Relaxed structures from a DFT study of Ta (Im-3m); in compression along [111]

They can include metastable forms, forms that only their symmetry keeps from distorting, and reference structures, such as a clean host or a free molecule. Many lattices were held, and may come from another functional.

The crystal (Ta), relaxed in r2SCAN with its compressive strain held at 0.8% and its other strains free:
{"group": "R-3m", "cell": {"a": 4.684, "c": 2.838}, "sites": [["Ta", "3a", 0, 0, 0]]}

The crystal (Ta), relaxed in r2SCAN with its compressive strain held at 2% and its other strains free:
{"group": "R-3m", "cell": {"a": 4.704, "c": 2.803}, "sites": [["Ta", "3a", 0, 0, 0]]}

The crystal (Ta), relaxed in r2SCAN with its compressive strain held at 4% and its other strains free:
{"group": "R-3m", "cell": {"a": 4.742, "c": 2.746}, "sites": [["Ta", "3a", 0, 0, 0]]}

The crystal (Ta), relaxed in r2SCAN with its compressive strain held at 6% and its other strains free:
{"group": "R-3m", "cell": {"a": 4.786, "c": 2.689}, "sites": [["Ta", "3a", 0, 0, 0]]}

The crystal (Ta), relaxed in r2SCAN with its compressive strain held at 8% and its other strains free:
{"group": "R-3m", "cell": {"a": 4.827, "c": 2.632}, "sites": [["Ta", "3a", 0, 0, 0]]}

The crystal (Ta), relaxed in r2SCAN with its compressive strain held at 10% and its other strains free:
{"group": "R-3m", "cell": {"a": 4.864, "c": 2.574}, "sites": [["Ta", "3a", 0, 0, 0]]}

The crystal (Ta), relaxed in r2SCAN with its compressive strain held at 12% and its other strains free:
{"group": "R-3m", "cell": {"a": 4.903, "c": 2.517}, "sites": [["Ta", "3a", 0, 0, 0]]}

The crystal (Ta), relaxed in r2SCAN with its compressive strain held at 14% and its other strains free:
{"group": "R-3m", "cell": {"a": 4.936, "c": 2.46}, "sites": [["Ta", "3a", 0, 0, 0]]}

The crystal (Ta), relaxed in r2SCAN with its compressive strain held at 16% and its other strains free:
{"group": "R-3m", "cell": {"a": 4.965, "c": 2.403}, "sites": [["Ta", "3a", 0, 0, 0]]}

The crystal (Ta), relaxed in r2SCAN with its compressive strain held at 18% and its other strains free:
{"group": "R-3m", "cell": {"a": 5.001, "c": 2.346}, "sites": [["Ta", "3a", 0, 0, 0]]}

The crystal (Ta), relaxed in r2SCAN with its compressive strain held at 20% and its other strains free:
{"group": "R-3m", "cell": {"a": 5.028, "c": 2.288}, "sites": [["Ta", "3a", 0, 0, 0]]}

The crystal (Ta), relaxed in r2SCAN with its compressive strain held at 22% and its other strains free:
{"group": "R-3m", "cell": {"a": 5.053, "c": 2.231}, "sites": [["Ta", "3a", 0, 0, 0]]}

The crystal (Ta), relaxed in r2SCAN with its compressive strain held at 24% and its other strains free:
{"group": "R-3m", "cell": {"a": 5.086, "c": 2.174}, "sites": [["Ta", "3a", 0, 0, 0]]}

The crystal (Ta), relaxed in r2SCAN with its compressive strain held at 26% and its other strains free:
{"group": "R-3m", "cell": {"a": 5.116, "c": 2.117}, "sites": [["Ta", "3a", 0, 0, 0]]}

The crystal (Ta), relaxed in r2SCAN with its compressive strain held at 28% and its other strains free:
{"group": "R-3m", "cell": {"a": 5.149, "c": 2.059}, "sites": [["Ta", "3a", 0, 0, 0]]}

The crystal (Ta), relaxed in r2SCAN with its compressive strain held at 30% and its other strains free:
{"group": "R-3m", "cell": {"a": 5.182, "c": 2.002}, "sites": [["Ta", "3a", 0, 0, 0]]}

The crystal (Ta), relaxed in PBEsol with its compressive strain held at 0.8% and its other strains free:
{"group": "R-3m", "cell": {"a": 4.651, "c": 2.818}, "sites": [["Ta", "3a", 0, 0, 0]]}

The crystal (Ta), relaxed in PBEsol with its compressive strain held at 2% and its other strains free:
{"group": "R-3m", "cell": {"a": 4.672, "c": 2.784}, "sites": [["Ta", "3a", 0, 0, 0]]}

The crystal (Ta), relaxed in PBEsol with its compressive strain held at 4% and its other strains free:
{"group": "R-3m", "cell": {"a": 4.711, "c": 2.727}, "sites": [["Ta", "3a", 0, 0, 0]]}

The crystal (Ta), relaxed in PBEsol with its compressive strain held at 6% and its other strains free:
{"group": "R-3m", "cell": {"a": 4.751, "c": 2.67}, "sites": [["Ta", "3a", 0, 0, 0]]}

The crystal (Ta), relaxed in PBEsol with its compressive strain held at 8% and its other strains free:
{"group": "R-3m", "cell": {"a": 4.79, "c": 2.614}, "sites": [["Ta", "3a", 0, 0, 0]]}

The crystal (Ta), relaxed in PBEsol with its compressive strain held at 10% and its other strains free:
{"group": "R-3m", "cell": {"a": 4.828, "c": 2.557}, "sites": [["Ta", "3a", 0, 0, 0]]}

The crystal (Ta), relaxed in PBEsol with its compressive strain held at 12% and its other strains free:
{"group": "R-3m", "cell": {"a": 4.862, "c": 2.5}, "sites": [["Ta", "3a", 0, 0, 0]]}

The crystal (Ta), relaxed in PBEsol with its compressive strain held at 14% and its other strains free:
{"group": "R-3m", "cell": {"a": 4.894, "c": 2.443}, "sites": [["Ta", "3a", 0, 0, 0]]}

The crystal (Ta), relaxed in PBEsol with its compressive strain held at 16% and its other strains free:
{"group": "R-3m", "cell": {"a": 4.929, "c": 2.386}, "sites": [["Ta", "3a", 0, 0, 0]]}

The crystal (Ta), relaxed in PBEsol with its compressive strain held at 18% and its other strains free:
{"group": "R-3m", "cell": {"a": 4.963, "c": 2.329}, "sites": [["Ta", "3a", 0, 0, 0]]}

The crystal (Ta), relaxed in PBEsol with its compressive strain held at 20% and its other strains free:
{"group": "R-3m", "cell": {"a": 4.991, "c": 2.273}, "sites": [["Ta", "3a", 0, 0, 0]]}

The crystal (Ta), relaxed in PBEsol with its compressive strain held at 22% and its other strains free:
{"group": "R-3m", "cell": {"a": 5.021, "c": 2.216}, "sites": [["Ta", "3a", 0, 0, 0]]}

The crystal (Ta), relaxed in PBEsol with its compressive strain held at 24% and its other strains free:
{"group": "R-3m", "cell": {"a": 5.051, "c": 2.159}, "sites": [["Ta", "3a", 0, 0, 0]]}

The crystal (Ta), relaxed in PBEsol with its compressive strain held at 26% and its other strains free:
{"group": "R-3m", "cell": {"a": 5.083, "c": 2.102}, "sites": [["Ta", "3a", 0, 0, 0]]}

The crystal (Ta), relaxed in PBEsol with its compressive strain held at 28% and its other strains free:
{"group": "R-3m", "cell": {"a": 5.119, "c": 2.045}, "sites": [["Ta", "3a", 0, 0, 0]]}

The crystal (Ta), relaxed in PBEsol with its compressive strain held at 30% and its other strains free:
{"group": "R-3m", "cell": {"a": 5.144, "c": 1.989}, "sites": [["Ta", "3a", 0, 0, 0]]}

The crystal (Ta), relaxed in RPBE with its compressive strain held at 0.8% and its other strains free:
{"group": "R-3m", "cell": {"a": 4.733, "c": 2.867}, "sites": [["Ta", "3a", 0, 0, 0]]}

The crystal (Ta), relaxed in RPBE with its compressive strain held at 2% and its other strains free:
{"group": "R-3m", "cell": {"a": 4.753, "c": 2.833}, "sites": [["Ta", "3a", 0, 0, 0]]}

The crystal (Ta), relaxed in RPBE with its compressive strain held at 4% and its other strains free:
{"group": "R-3m", "cell": {"a": 4.79, "c": 2.775}, "sites": [["Ta", "3a", 0, 0, 0]]}

The crystal (Ta), relaxed in RPBE with its compressive strain held at 6% and its other strains free:
{"group": "R-3m", "cell": {"a": 4.832, "c": 2.717}, "sites": [["Ta", "3a", 0, 0, 0]]}

The crystal (Ta), relaxed in RPBE with its compressive strain held at 8% and its other strains free:
{"group": "R-3m", "cell": {"a": 4.872, "c": 2.659}, "sites": [["Ta", "3a", 0, 0, 0]]}

The crystal (Ta), relaxed in RPBE with its compressive strain held at 10% and its other strains free:
{"group": "R-3m", "cell": {"a": 4.91, "c": 2.601}, "sites": [["Ta", "3a", 0, 0, 0]]}

The crystal (Ta), relaxed in RPBE with its compressive strain held at 12% and its other strains free:
{"group": "R-3m", "cell": {"a": 4.947, "c": 2.543}, "sites": [["Ta", "3a", 0, 0, 0]]}

The crystal (Ta), relaxed in RPBE with its compressive strain held at 14% and its other strains free:
{"group": "R-3m", "cell": {"a": 4.98, "c": 2.486}, "sites": [["Ta", "3a", 0, 0, 0]]}

The crystal (Ta), relaxed in RPBE with its compressive strain held at 16% and its other strains free:
{"group": "R-3m", "cell": {"a": 5.009, "c": 2.428}, "sites": [["Ta", "3a", 0, 0, 0]]}

The crystal (Ta), relaxed in RPBE with its compressive strain held at 18% and its other strains free:
{"group": "R-3m", "cell": {"a": 5.044, "c": 2.37}, "sites": [["Ta", "3a", 0, 0, 0]]}

The crystal (Ta), relaxed in RPBE with its compressive strain held at 20% and its other strains free:
{"group": "R-3m", "cell": {"a": 5.074, "c": 2.312}, "sites": [["Ta", "3a", 0, 0, 0]]}

The crystal (Ta), relaxed in RPBE with its compressive strain held at 22% and its other strains free:
{"group": "R-3m", "cell": {"a": 5.098, "c": 2.254}, "sites": [["Ta", "3a", 0, 0, 0]]}

The crystal (Ta), relaxed in RPBE with its compressive strain held at 24% and its other strains free:
{"group": "R-3m", "cell": {"a": 5.13, "c": 2.197}, "sites": [["Ta", "3a", 0, 0, 0]]}

The crystal (Ta), relaxed in RPBE with its compressive strain held at 26% and its other strains free:
{"group": "R-3m", "cell": {"a": 5.161, "c": 2.139}, "sites": [["Ta", "3a", 0, 0, 0]]}

The crystal (Ta), relaxed in RPBE with its compressive strain held at 28% and its other strains free:
{"group": "R-3m", "cell": {"a": 5.188, "c": 2.081}, "sites": [["Ta", "3a", 0, 0, 0]]}

The crystal (Ta), relaxed in RPBE with its compressive strain held at 30% and its other strains free:
{"group": "R-3m", "cell": {"a": 5.229, "c": 2.023}, "sites": [["Ta", "3a", 0, 0, 0]]}
